Relaxed surfaces of BiHfRh (P63mc)

Miller indices refer to the conventional cell with roughly a = 4.5 Å, c = 7.4 Å. A slab's termination, or an adsorbate's site, needn't be the most stable one. Unless it was free, the lattice is the bulk crystal's, which may come from another functional.

A (10-13) slab (12 Bi, 12 Hf and 12 Rh atoms), relaxed in r2SCAN+rVV10 with the first 14 atoms held:
36
Lattice="4.4633 0 0 2.2316 13.7576 0 0 0 26.941" pbc="T T F"
Rh 2.232 11.907 11.121
Bi 2.232 9.194 11.66
Hf 4.463 11.332 12.615
Bi 2.232 0.686 12.7
Rh 4.463 2.313 12.854
Hf 2.232 3.91 12.962
Rh 4.463 8.649 13.201
Bi 4.463 5.936 13.74
Hf 2.232 8.074 14.695
Bi 2.232 11.185 14.78
Rh 4.463 12.813 14.934
Hf 4.463 0.652 15.042
Rh 2.232 5.391 15.281
Bi 2.232 2.678 15.82
Bi 4.463 2.358 7.73
Bi 2.232 7.126 7.968
Rh 4.463 8.948 8.306
Hf 2.232 4.099 8.643
Hf 2.232 10.141 9.043
Rh 2.232 1.419 9.112
Bi 4.463 12.368 9.428
Hf 4.463 7.529 10.368
Hf 4.463 0.78 10.509
Rh 2.232 5.78 10.497
Bi 4.463 4.197 10.83
Hf 4.463 10.046 16.228
Hf 4.463 4.53 16.591
Rh 2.232 9.227 17.258
Hf 4.463 13.483 17.333
Rh 4.463 1.217 17.539
Hf 2.232 6.63 17.673
Rh 4.463 11.155 18.472
Rh 4.463 5.624 18.761
Bi 2.232 3.541 18.925
Bi 4.463 8.399 19.013
Bi 2.232 12.537 19.242

A (0001) slab (8 Bi, 8 Hf and 8 Rh atoms), relaxed in r2SCAN+rVV10 with the first 10 atoms held:
24
Lattice="4.4633 0 0 0 7.7306 0 0 0 29.8062" pbc="T T F"
Bi 0 0 12.947
Bi 2.232 3.865 12.947
Rh 0 2.577 13.953
Rh 2.232 6.442 13.953
Hf 2.232 1.288 14.903
Hf 0 5.154 14.903
Bi 0 0 16.649
Bi 2.232 3.865 16.649
Rh 2.232 1.288 17.655
Rh 0 5.154 17.655
Bi 0 7.132 8.869
Bi 2.232 4.105 9.081
Hf 2.232 1.214 9.253
Rh 0 5.059 10.892
Hf 0 2.529 10.982
Hf 2.232 6.442 11.116
Rh 2.232 1.308 11.87
Hf 2.232 6.464 18.389
Hf 0 2.6 18.591
Hf 0 5.251 20.336
Bi 0 0.448 20.72
Rh 2.232 6.577 20.879
Rh 0 2.998 21.225
Bi 2.232 4.14 22.243

A (10-12) slab (10 Bi, 10 Hf and 10 Rh atoms), relaxed in r2SCAN+rVV10 with the first 8 atoms held:
30
Lattice="4.4633 0 0 0 10.7037 0 0 0 27.2708" pbc="T T F"
Hf 2.232 9.912 11.751
Rh 2.232 7.394 12.847
Hf 0 2.699 13.533
Rh 2.232 1.112 13.738
Bi 2.232 4.838 13.903
Bi 0 10.189 13.903
Hf 0 7.121 14.424
Rh 0 4.603 15.52
Bi 0 4.582 7.436
Rh 2.232 6.373 8.216
Bi 2.232 9.825 8.375
Hf 0 7.613 8.65
Rh 2.232 3.547 8.858
Hf 0 1.891 9.022
Rh 0 10.041 10.033
Hf 2.232 5.515 10.628
Rh 0 3.758 10.781
Bi 2.232 2.2 11.244
Bi 0 7.565 11.432
Hf 2.232 0.117 16.247
Bi 2.232 7.658 16.468
Rh 0 9.303 16.543
Hf 2.232 4.677 17.126
Bi 0 2.77 17.508
Rh 2.232 1.429 18.401
Hf 0 0.051 18.687
Hf 0 7.783 18.716
Rh 2.232 6.399 19.014
Bi 0 4.897 19.826
Bi 2.232 9.497 20.261

A (0001) slab (16 Bi, 16 Hf and 16 Rh atoms), relaxed in r2SCAN+rVV10 with the first 20 atoms held:
48
Lattice="4.4633 0 0 0 15.4612 0 0 0 29.8062" pbc="T T F"
Bi 0 0 12.947
Bi 2.232 3.865 12.947
Bi 0 7.731 12.947
Bi 2.232 11.596 12.947
Rh 0 2.577 13.953
Rh 2.232 6.442 13.953
Rh 0 10.307 13.953
Rh 2.232 14.173 13.953
Hf 2.232 1.288 14.903
Hf 0 5.154 14.903
Hf 2.232 9.019 14.903
Hf 0 12.884 14.903
Bi 0 0 16.649
Bi 2.232 3.865 16.649
Bi 0 7.731 16.649
Bi 2.232 11.596 16.649
Rh 2.232 1.288 17.655
Rh 0 5.154 17.655
Rh 2.232 9.019 17.655
Rh 0 12.884 17.655
Bi 0 15.078 8.553
Bi 2.232 4.161 8.703
Hf 2.232 1.314 9.228
Bi 2.232 11.451 9.204
Bi 0 7.771 9.47
Rh 0 5.122 9.925
Rh 0 12.816 10.043
Rh 2.232 9.013 10.361
Hf 2.232 14.016 11.047
Hf 0 2.787 11.136
Hf 2.232 6.195 11.121
Hf 0 10.405 11.217
Rh 2.232 1.28 11.673
Hf 2.232 14.158 18.424
Hf 0 2.619 18.522
Hf 2.232 6.46 18.466
Hf 0 10.299 18.467
Hf 0 5.206 20.369
Hf 2.232 9.049 20.409
Hf 0 12.827 20.395
Bi 0 0.311 20.468
Rh 2.232 14.153 20.927
Rh 2.232 6.481 21.041
Rh 0 2.845 21.106
Rh 0 10.317 21.061
Bi 2.232 3.874 22.124
Bi 0 7.75 22.116
Bi 2.232 11.666 22.173
